Cs2CdF2Cl2 (P4/mmm)

This crystal was modelled from K2CdF2I2 (P4/mmm; itself a randomly generated crystal) by replacing I by Cl, then replacing K by Cs.

Method
Structure relaxed by r2SCAN+D3(BJ) in the program VASP. Also run on that structure: the hybrid PBE0 (Quantum ESPRESSO). Relaxed separately: rev-vdW-DF2 (VASP).

Computing times, on virtual CPUs of a shared Intel Xeon server
Method | k-points | One run
r2SCAN+D3(BJ) (VASP) | 6×6×3 | not given
r2SCAN+D3(BJ) (GPAW) | 6×6×3 | 7.6 min on 8 CPUs
rev-vdW-DF2 (VASP) | 6×6×3 | not given
r2SCAN (VASP) | 6×6×3 | not given
PBE0 (Quantum ESPRESSO) | 3×3×2 | not given
One run is the wall time to compute the 7-atom cell from scratch, at fixed geometry with those k-points, plus any analysis of its bands, orbitals and charges, which differs between methods.

A machine-learned potential finds that this structure, once disturbed, distorts and gains at least 31 meV per atom. The PBE0 k-mesh misses a band edge, which was reached by a step of 0.18 eV along the r2SCAN+D3(BJ) bands.

Structure
The crystal is tetragonal (P4/mmm). Its primitive cell in extended XYZ format, in Å:
7
Lattice="4.7325 0 0 0 4.7325 0 0 0 8.8275" pbc="T T T"
F 0 2.366 4.414
F 2.366 0 4.414
Cs 2.366 2.366 2.37
Cs 2.366 2.366 6.458
Cd 0 0 4.414
Cl 0 0 1.88
Cl 0 0 6.948

Stability
At 0 K, the machine-learned potential PET-MAD-S 1.6+D3(BJ) finds no imaginary vibration in a supercell of 56 atoms.

Properties
Property | Method and value
Band gap (eV) | r2SCAN+D3(BJ) gives 4.07, PBE0 gives 5.54, rev-vdW-DF2 gives 3.20
Formation energy (eV/atom) | r2SCAN+D3(BJ) gives −2.362
Volume per atom (Å³) | r2SCAN+D3(BJ) gives 28.24, rev-vdW-DF2 gives 28.07
Harmonic-mean electron mass (m_e) | r2SCAN+D3(BJ) gives 0.483
Harmonic-mean hole mass (m_e) | r2SCAN+D3(BJ) gives 1.16

In r2SCAN+D3(BJ) the gap is indirect; the valence edge is mainly Cl p and F p; the conduction edge is mainly Cd s.